Relaxed structures: Fm-3m Al(111) on P42/mnm TaO2(101)

4 cells of Al(111) on 1 of TaO2(101), with [1-21] along [010]; the film is strained by +1.6% and +1.5% in the plane and −1.1% along its normal. The learned potential PET-MAD placed the film on the substrate, for up to three pairs of terminations. DFT then relaxed up to 6 Å on each side of the interface, with the rest of the substrate held and the rest of the film rigid, and the same atoms of each slab alone.

The interface (Al24O20Ta10), relaxed in r2SCAN+rVV10:
54
Lattice="4.948 0 0 0 5.7118 0 0 0 38.4" pbc="T T F"
O 1.124 1.908 6.973
O 1.358 4.767 6.968
Ta 0.173 0.265 7.738
Ta 2.302 3.123 7.743
O 3.563 1.541 8.172
O 3.863 4.396 8.16
O 1.098 0.512 9.5
O 1.374 3.368 9.505
Ta 2.567 1.776 10
Ta 4.853 4.629 9.996
O 3.448 0.023 10.838
O 3.973 2.878 10.839
O 1.528 1.676 11.862
O 0.947 4.53 11.861
Ta 0 2.851 12.616
Ta 2.474 5.707 12.616
O 3.917 1.2 13.171
O 3.506 4.057 13.166
O 1.375 0.232 14.36
O 1.102 3.088 14.355
Ta 4.867 1.541 14.99
Ta 2.555 4.394 14.988
O 3.45 2.628 15.788
O 3.975 5.483 15.781
O 1.042 1.478 16.754
O 1.434 4.327 16.75
Ta 2.358 2.641 17.674
Ta 0.115 5.497 17.664
O 3.655 1.186 18.082
O 3.779 4.039 18.083
Al 3.723 1.218 19.966
Al 3.757 4.052 19.967
Al 1.228 2.63 20.177
Al 1.263 5.488 20.157
Al 2.944 5.484 22.346
Al 0.444 1.196 22.385
Al 2.925 2.631 22.389
Al 0.449 4.065 22.383
Al 2.109 1.2 24.681
Al 4.583 2.627 24.681
Al 2.109 4.056 24.681
Al 4.583 5.483 24.681
Al 3.758 1.2 26.953
Al 1.284 2.627 26.953
Al 3.758 4.056 26.953
Al 1.284 5.483 26.953
Al 0.464 1.196 29.223
Al 2.938 2.624 29.223
Al 0.464 4.052 29.223
Al 2.938 5.48 29.223
Al 2.114 1.19 31.52
Al 4.588 2.618 31.52
Al 2.114 4.046 31.52
Al 4.588 5.474 31.52

The strained slab of Fm-3m Al(111) alone (Al24), relaxed in r2SCAN+rVV10:
24
Lattice="4.948 0 0 0 5.7118 0 0 0 25.6" pbc="T T F"
Al 3.736 1.199 7.098
Al 1.262 2.627 7.098
Al 3.736 4.054 7.098
Al 1.262 5.482 7.098
Al 0.441 1.195 9.395
Al 2.915 2.623 9.395
Al 0.441 4.051 9.395
Al 2.915 5.479 9.395
Al 2.089 1.196 11.664
Al 4.563 2.624 11.664
Al 2.089 4.052 11.664
Al 4.563 5.48 11.664
Al 3.738 1.196 13.936
Al 1.264 2.624 13.936
Al 3.738 4.052 13.936
Al 1.264 5.48 13.936
Al 0.444 1.192 16.206
Al 2.918 2.62 16.206
Al 0.444 4.048 16.206
Al 2.918 5.476 16.206
Al 2.095 1.186 18.502
Al 4.569 2.614 18.502
Al 2.095 4.042 18.502
Al 4.569 5.47 18.502
